Relaxed structures: P63mc CdBr2(0001) [4H polytype] on R-3m KHoS2(0001)

2 cells of CdBr2(0001) on 2 of KHoS2(0001), with [11-20] along [11-20]; the film is strained by +0.2% and +0.2% in the plane and +0.4% along its normal. The learned potential PET-MAD placed the film on the substrate, for up to three pairs of terminations. DFT then relaxed up to 6 Å on each side of the interface, with the rest of the substrate held and the rest of the film rigid, and the same atoms of each slab alone.

The interface (16 Br, 8 Cd, 6 Ho, 6 K and 12 S atoms), relaxed in r2SCAN+rVV10:
48
Lattice="-1.9998 3.4637 0 -5.9993 -3.4637 0 0 0 60.48" pbc="T T F"
K -4.024 -0.015 7.361
S -5.997 -1.152 9.246
S -2.006 -1.157 9.211
Ho -4.02 -2.32 10.742
Ho -1.986 1.16 10.7
S -3.986 0.01 12.22
S -0.015 -0.007 12.222
K -5.999 -1.155 14.356
K -2 -1.155 14.356
S -4 -2.309 16.517
S -2 1.155 16.517
Ho -4 0 17.992
Ho 0 0 17.992
S -5.999 -1.155 19.467
S -2 -1.155 19.467
K -4 -2.309 21.628
K -2 1.155 21.628
S -7.987 0.006 23.774
S -4.009 -0.006 23.777
Ho -3.981 2.319 25.242
Ho -6.018 -1.166 25.272
S -5.999 1.154 26.726
S -1.999 1.155 26.71
K -3.985 0.007 28.579
Br -6.014 -1.17 31.153
Br -3.99 2.309 31.166
Cd -6.014 1.139 32.723
Cd -1.989 1.154 32.77
Br -4.004 -0.01 34.282
Br -2 3.456 34.313
Br -5.997 -1.165 37.44
Br -3.997 2.298 37.44
Cd -3.997 -0.009 39.009
Cd -1.997 3.455 39.009
Br -5.996 1.144 40.579
Br -1.997 1.144 40.579
Br -5.997 -1.165 43.776
Br -3.997 2.299 43.776
Cd -5.996 1.143 45.345
Cd -1.997 1.143 45.345
Br -3.997 -0.01 46.913
Br -1.998 3.453 46.913
Br -5.996 -1.167 50.049
Br -3.996 2.297 50.049
Cd -3.997 -0.011 51.607
Cd -1.997 3.453 51.607
Br -5.994 1.143 53.167
Br -1.995 1.143 53.167

The strained slab of P63mc CdBr2(0001) [4H polytype] alone (16 Br and 8 Cd atoms), relaxed in r2SCAN+rVV10:
24
Lattice="-1.9998 3.4637 0 -5.9993 -3.4637 0 0 0 35.84" pbc="T T F"
Br -5.999 -1.173 6.921
Br -3.999 2.291 6.921
Cd -5.998 1.137 8.483
Cd -1.998 1.138 8.481
Br -3.998 -0.018 10.04
Br -2 3.445 10.039
Br -5.993 -1.173 13.192
Br -3.993 2.291 13.192
Cd -3.994 -0.016 14.761
Cd -1.994 3.447 14.761
Br -5.993 1.137 16.331
Br -1.993 1.137 16.331
Br -5.993 -1.172 19.528
Br -3.994 2.292 19.528
Cd -5.993 1.135 21.097
Cd -1.993 1.135 21.097
Br -3.994 -0.018 22.665
Br -1.994 3.446 22.665
Br -5.992 -1.174 25.801
Br -3.993 2.289 25.801
Cd -3.993 -0.018 27.359
Cd -1.994 3.446 27.359
Br -5.991 1.136 28.919
Br -1.991 1.136 28.919
